Relaxed surfaces of SnLi6Sb4Cd5 (I-4)

Miller indices refer to the conventional cell with roughly a = 10.5 Å, c = 6.7 Å. A slab's termination, or an adsorbate's site, needn't be the most stable one. Unless it was free, the lattice is the bulk crystal's, which may come from another functional.

A (211) slab (15 Cd, 18 Li, 12 Sb and 3 Sn atoms), relaxed in r2SCAN+rVV10 with the first 16 atoms held:
48
Lattice="8.1539 0 0 3.9971 11.8149 0 0 0 25.0747" pbc="T T F"
Li 6.768 2.381 11.041
Li 4.068 7.102 11.856
Li 3.9 2.444 12.038
Li 8.074 9.479 12.004
Li 4.023 11.69 12.017
Li 8.154 4.866 12.104
Sb 5.397 0.096 12.877
Sb 1.223 2.354 12.955
Sn 5.383 4.763 12.967
Sb 9.541 7.174 12.98
Sb 5.37 9.426 13.054
Cd 2.688 4.676 13.809
Cd 2.691 0.046 13.929
Cd 6.814 7.019 13.879
Cd 6.66 2.481 14.034
Cd 10.75 9.636 13.996
Li 5.39 9.441 7.587
Li 6.822 2.35 8.064
Li 2.698 4.693 8.436
Li 10.669 9.431 8.545
Li 2.812 0.074 8.631
Li 6.805 6.929 8.598
Sb 4.049 7.148 8.938
Sn 4.035 11.765 8.872
Sb 4.173 2.401 9.124
Sb 7.96 9.393 9.059
Sb 8.135 4.627 9.178
Cd 9.533 11.739 9.893
Cd 1.403 2.213 9.985
Cd 9.471 7.05 10.035
Cd 5.367 4.835 10.142
Cd 5.242 9.565 10.261
Li 4 7.146 14.614
Li 5.424 0.031 15.73
Li 1.284 2.398 15.748
Li 5.429 4.739 15.776
Li 9.35 7.227 15.803
Li 5.333 9.593 15.849
Sb 2.67 4.816 16.837
Sb 2.686 0.079 16.895
Sb 6.65 7.161 16.909
Sn 10.775 9.492 16.935
Sb 6.771 2.432 16.992
Cd 4.026 2.446 17.291
Cd 8.103 4.837 17.307
Cd 8.085 9.522 17.339
Cd 8.093 0.016 17.352
Cd 3.934 7.196 17.586

A (210) slab (25 Cd, 30 Li, 20 Sb and 5 Sn atoms), relaxed in r2SCAN+rVV10:
80
Lattice="6.7225 0 0 0 23.4921 0 0 0 23.9928" pbc="T T F"
Sn 6.544 14.068 6.889
Sb 6.71 0.017 7.049
Sb 6.71 18.862 7.092
Sb 6.714 4.707 7.201
Sb 0.036 9.306 7.185
Li 5.14 11.559 7.248
Li 5.124 16.609 7.152
Li 5.1 7.026 7.28
Li 5.09 21.179 7.345
Li 5.111 2.353 7.367
Li 3.293 14.086 7.499
Cd 1.57 6.991 7.722
Cd 1.165 16.374 7.708
Cd 1.331 2.352 7.844
Cd 1.212 11.804 7.766
Cd 1.342 21.178 7.827
Sb 3.418 16.381 9.442
Li 1.829 9.439 9.55
Cd 4.996 9.443 9.488
Cd 5.412 14.103 9.535
Cd 5.167 18.786 9.512
Cd 5.066 4.664 9.596
Sb 3.425 11.868 9.594
Li 1.733 18.759 9.566
Li 1.639 23.485 9.571
Cd 5.307 23.464 9.553
Sb 3.45 2.274 9.714
Li 1.801 4.669 9.669
Sn 3.503 7.041 9.726
Sb 3.448 21.154 9.694
Li 1.594 14.113 9.782
Li 6.564 7.089 9.97
Li 4.96 16.399 11.743
Sb 0.02 9.391 11.898
Cd 1.887 16.394 11.924
Sn 0.025 0 11.996
Li 3.512 0 11.996
Cd 1.587 2.377 12.014
Li 5.212 2.488 12.008
Sb 0.043 4.827 12.039
Cd 1.716 11.746 11.996
Li 5.075 11.746 11.996
Sb 0.043 18.665 11.954
Li 5.212 21.005 11.984
Cd 1.587 21.115 11.979
Cd 1.887 7.098 12.069
Sb 0.02 14.101 12.095
Li 4.96 7.093 12.25
Li 6.564 16.404 14.023
Li 1.594 9.379 14.211
Sb 3.448 2.338 14.299
Sn 3.503 16.451 14.266
Li 1.801 18.823 14.324
Sb 3.45 21.218 14.279
Li 1.639 0.007 14.422
Cd 5.307 0.028 14.44
Li 1.733 4.733 14.427
Sb 3.425 11.624 14.399
Li 1.829 14.053 14.443
Cd 5.066 18.828 14.397
Cd 5.167 4.706 14.481
Cd 5.412 9.389 14.457
Cd 4.996 14.05 14.505
Sb 3.418 7.111 14.551
Cd 1.331 21.14 16.149
Cd 1.342 2.314 16.166
Cd 1.212 11.689 16.227
Cd 1.165 7.118 16.285
Cd 1.57 16.502 16.271
Li 3.293 9.406 16.494
Li 5.09 2.313 16.648
Li 5.111 21.139 16.625
Li 5.14 11.933 16.745
Li 5.1 16.466 16.713
Li 5.124 6.883 16.84
Sb 0.036 14.186 16.807
Sb 6.714 18.785 16.792
Sb 6.71 4.63 16.901
Sb 6.71 23.476 16.944
Sn 6.544 9.424 17.104

A (211) slab (30 Cd, 36 Li, 24 Sb and 6 Sn atoms), relaxed in r2SCAN+rVV10 with the first 34 atoms held:
96
Lattice="12.4727 0 0 -5.2261 15.4477 0 0 0 25.9332" pbc="T T F"
Li 1.812 2.076 11.041
Li -0.801 9.8 11.041
Li 5.418 6.146 11.856
Li 2.805 13.87 11.856
Li 8.954 3.113 12.004
Li 0.952 4.813 12.038
Li 9.75 7.659 12.017
Li 6.341 10.837 12.004
Li -1.661 12.537 12.038
Li 7.137 15.383 12.017
Li 4.61 1.559 12.104
Li 1.997 9.283 12.104
Sb -0.792 2.642 12.877
Sb -3.405 10.366 12.877
Sb 7.24 0.985 12.98
Sn 3.623 4.151 12.967
Sb 0.009 7.319 12.955
Sb 4.627 8.709 12.98
Sn 1.01 11.875 12.967
Sb -2.604 15.043 12.955
Sb 8.037 5.658 13.054
Sb 5.424 13.382 13.054
Cd 2.678 6.676 13.809
Cd 0.065 14.399 13.809
Cd 6.22 3.519 13.879
Cd -1.707 5.189 13.929
Cd 3.607 11.242 13.879
Cd -4.32 12.913 13.929
Cd 9.96 0.629 13.996
Cd 1.872 2.21 14.034
Cd 7.347 8.352 13.996
Cd -0.741 9.934 14.034
Li 5.435 6.227 14.892
Li 2.822 13.951 14.892
Li 5.47 13.36 7.578
Li 1.823 2.033 8.078
Li -0.796 9.747 8.062
Li 6.225 3.604 8.404
Li 10.73 5.112 8.415
Li 7.189 8.259 8.353
Li 2.684 6.669 8.453
Li 0.112 14.427 8.462
Li 9.754 0.637 8.555
Li 3.547 11.215 8.613
Li -4.244 12.82 8.651
Sn -2.588 7.731 8.935
Sn 7.231 15.407 8.897
Sb 5.401 6.204 8.988
Sb 6.254 10.896 9.046
Sb 2.864 13.893 8.966
Sb 8.862 3.151 9.131
Sb 0.967 4.541 9.144
Sb -1.599 12.291 9.14
Sb 4.42 1.548 9.184
Sb 1.782 9.232 9.212
Cd 11.543 2.469 9.888
Cd 8.957 10.189 9.865
Cd -2.638 14.866 9.933
Cd 7.135 1.044 10.021
Cd 8.112 5.813 10.032
Cd -0.064 7.099 9.976
Cd 4.515 8.725 10.009
Cd 3.686 4.217 10.124
Cd 1.08 11.905 10.118
Cd 5.549 13.523 10.247
Li -3.469 10.355 15.579
Li -0.808 2.58 15.714
Li 0.105 7.25 15.746
Li -2.515 15.042 15.745
Li 7.245 1.249 15.78
Li 3.611 4.062 15.758
Li 8.226 5.703 15.821
Li 4.58 8.942 15.783
Li 0.975 11.819 15.754
Li 5.6 13.483 15.842
Sb -1.639 5.177 16.919
Sb 2.864 6.75 16.887
Sb 3.634 11.483 16.939
Sb 0.261 14.504 16.867
Sn 9.841 0.554 16.954
Sb 1.874 2.082 17.031
Sb 6.306 3.776 16.962
Sn 7.24 8.317 17.024
Sb -4.276 12.899 17.006
Sb -0.783 9.838 17.075
Cd 1.044 4.703 17.341
Cd -1.556 12.504 17.301
Cd 4.587 1.634 17.365
Cd 8.999 3.114 17.391
Cd -2.586 7.717 17.358
Cd 1.949 9.313 17.395
Cd 6.286 10.857 17.382
Cd 0.002 0.071 17.453
Cd 5.495 6.338 17.809
Cd 2.884 14.066 17.796
Li -3.456 10.351 18.402

A (132) slab (25 Cd, 30 Li, 20 Sb and 5 Sn atoms), relaxed in r2SCAN+rVV10 with the first 16 atoms held:
80
Lattice="8.1539 0 0 -2.6115 19.2562 0 0 0 24.1216" pbc="T T F"
Li -0.026 2.9 11.916
Cd 2.694 0.841 11.973
Cd -0.046 8.614 11.953
Sb 0.162 11.542 12.023
Sb 2.784 15.492 12.005
Sn 0 0 12.068
Sb 2.757 3.762 12.129
Cd 5.463 4.814 12.068
Li 2.7 6.592 12.055
Sb 5.382 7.716 12.116
Li 2.771 9.628 12.068
Li 5.639 10.626 12.121
Cd 2.879 12.622 12.14
Li 0.08 14.442 12.068
Cd 5.557 16.436 12.206
Li 2.771 18.395 12.18
Sn 2.696 15.4 6.907
Sb 5.517 7.669 7.119
Sb 2.462 3.952 7.176
Sb -0.045 11.567 7.159
Li 2.811 18.222 7.219
Sb 5.513 19.162 7.235
Li -0.116 2.64 7.315
Li 2.835 6.915 7.317
Li 0.023 14.399 7.327
Li 5.495 10.559 7.417
Li -0.089 5.827 7.645
Cd 5.201 16.345 7.612
Cd 4.957 5.013 7.831
Cd 2.443 12.79 7.837
Cd 2.372 1.203 7.873
Cd -0.193 8.881 7.862
Cd 1.463 16.185 9.379
Li 1.37 10.61 9.535
Sb 6.816 3.88 9.595
Cd 4.154 8.516 9.567
Cd -1.251 12.437 9.617
Li 4.137 14.345 9.584
Cd 6.954 0.977 9.68
Sn 1.439 7.631 9.713
Li -1.176 18.226 9.667
Sb 1.563 19.204 9.663
Li 4.094 2.838 9.753
Cd 1.529 4.794 9.781
Sb 4.138 11.447 9.765
Sb -1.299 15.354 9.751
Li 6.725 6.839 9.855
Li 4.061 17.401 9.941
Li 1.224 2.031 14.187
Li 4.088 14.5 14.256
Cd 6.781 0.859 14.415
Sb 6.929 3.834 14.352
Sb 1.455 7.775 14.376
Sn 4.189 11.549 14.446
Cd -1.231 12.364 14.366
Li 6.862 6.727 14.48
Li 1.376 10.71 14.518
Sb -1.181 15.329 14.496
Cd 1.6 16.338 14.521
Li -1.243 18.285 14.461
Sb 1.429 19.237 14.515
Li 4.192 2.873 14.583
Cd 4.241 8.702 14.641
Cd 1.579 4.859 14.707
Cd -0.286 8.992 16.238
Cd 5.109 4.972 16.281
Cd 2.479 12.69 16.306
Cd 5.273 16.713 16.253
Li 5.445 13.556 16.496
Cd 2.527 1.298 16.576
Li 2.812 6.802 16.772
Li 5.402 10.439 16.821
Li 0.298 14.552 16.774
Li 2.858 18.342 16.839
Sb 8.106 0.131 16.909
Li 0.015 3.019 16.851
Sb 5.526 7.681 16.988
Sb -0.11 11.733 16.966
Sb 2.907 15.419 16.987
Sn 2.68 3.985 17.216

A (310) slab (40 Cd, 48 Li, 32 Sb and 8 Sn atoms), relaxed in r2SCAN+rVV10:
128
Lattice="6.7225 0 0 0 33.2229 0 0 0 27.6692" pbc="T T F"
Sb 3.229 25.828 7.223
Sb 6.501 9.371 7.265
Li 3.56 9.808 7.585
Cd 5.045 27.727 7.731
Li 5.135 6.948 7.835
Li 1.706 23.517 7.948
Sb 0.127 4.741 8.062
Sb 3.398 21.301 8.052
Cd 4.73 23.736 8.344
Sn 6.576 0.007 8.419
Li 5.154 2.642 8.397
Li 1.798 19.083 8.383
Cd 1.225 7.335 8.46
Sn 3.223 16.552 8.506
Li 3.391 0.148 9.036
Cd 1.233 2.371 9.014
Cd 4.57 18.928 9.011
Li 6.693 16.642 9.085
Li 1.029 10.761 9.266
Li 1.852 14.12 9.25
Li 5.25 30.904 9.339
Sb 0.152 28.561 9.547
Sb 3.495 11.88 9.552
Cd 4.649 14.42 9.618
Cd 1.334 31.191 9.556
Cd 1.949 26.231 9.749
Cd 5.374 9.486 9.866
Li 4.962 26.103 10.002
Sb 3.444 7.346 10.201
Sb 0.098 23.955 10.244
Cd 5.205 5.036 10.397
Cd 1.827 21.576 10.441
Li 1.776 5.007 10.461
Li 5.121 21.573 10.459
Sb 3.49 2.593 10.727
Sb 0.11 19.198 10.708
Cd 5.468 0.391 11.072
Cd 2.063 16.93 11.117
Li 4.971 16.966 11.338
Li 1.681 0.444 11.35
Sb 0.088 14.745 11.472
Sb 3.454 31.343 11.45
Cd 4.943 28.853 11.73
Li 3.266 9.885 11.837
Cd 1.661 12.302 11.789
Li 5.242 12.254 11.787
Li 1.933 29.019 11.896
Sn 0.155 9.936 12.186
Li 0.167 26.574 12.197
Sn 3.355 26.555 12.219
Cd 1.669 7.568 12.523
Li 5.196 7.565 12.535
Cd 4.963 24.234 12.543
Li 1.827 24.11 12.561
Sb 0.071 5.22 12.856
Sb 3.42 21.816 12.874
Li 5.028 2.974 13.095
Li 1.621 19.521 13.084
Cd 5.229 19.54 13.089
Cd 1.894 2.986 13.215
Sb 0.065 0.678 13.594
Sb 3.401 17.31 13.65
Li 1.762 14.918 13.842
Cd 5.081 14.927 13.837
Cd 1.72 31.585 13.832
Li 5.123 31.594 13.828
Sb 0.039 29.202 14.019
Sb 3.426 12.611 14.075
Cd 5.255 10.304 14.454
Li 1.666 10.316 14.575
Cd 1.868 26.972 14.58
Li 4.982 26.991 14.585
Sb 3.432 8.069 14.813
Sb 0.059 24.696 14.795
Li 1.834 5.724 15.134
Cd 5.031 5.721 15.146
Cd 1.602 22.278 15.127
Li 5.189 22.402 15.108
Sn 6.717 19.957 15.45
Sn 3.517 3.354 15.483
Li 3.528 19.938 15.472
Li 6.627 3.404 15.833
Li 5.294 17.494 15.773
Li 1.881 1.035 15.882
Cd 5.023 0.987 15.88
Cd 1.582 17.659 15.939
Sb 0.093 15.169 16.219
Sb 3.449 31.767 16.197
Li 5.043 12.845 16.319
Li 1.609 29.546 16.332
Cd 2.107 12.898 16.598
Cd 5.425 29.582 16.552
Sb 0.129 10.696 16.942
Sb 3.471 27.314 16.961
Li 5.138 8.282 17.208
Li 1.76 24.939 17.21
Cd 5.189 24.936 17.228
Cd 1.844 8.253 17.272
Sb 3.46 22.557 17.425
Sb 0.082 5.943 17.468
Li 1.6 20.409 17.667
Cd 2.013 3.803 17.803
Cd 5.311 20.281 17.92
Sb 0.134 1.409 18.117
Cd 4.695 15.321 18.113
Sb 3.513 17.951 18.122
Cd 1.287 32.092 18.052
Li 1.889 15.608 18.33
Li 4.39 2.528 18.403
Li 5.214 32.392 18.419
Li 0.029 13.141 18.634
Li 3.332 29.87 18.584
Cd 4.594 10.918 18.655
Cd 1.208 27.584 18.658
Cd 4.586 5.955 19.21
Sn 3.215 13.282 19.25
Sn 6.584 29.96 19.163
Li 1.793 10.647 19.272
Cd 1.369 22.776 19.325
Li 5.159 27.429 19.286
Sb 3.489 8.548 19.607
Sb 0.037 25.211 19.617
Li 5.067 22.995 19.721
Li 1.774 6.341 19.834
Cd 1.684 18.785 19.938
Li 0.198 3.482 20.084
Sb 3.14 3.918 20.404
Sb 6.59 20.684 20.447
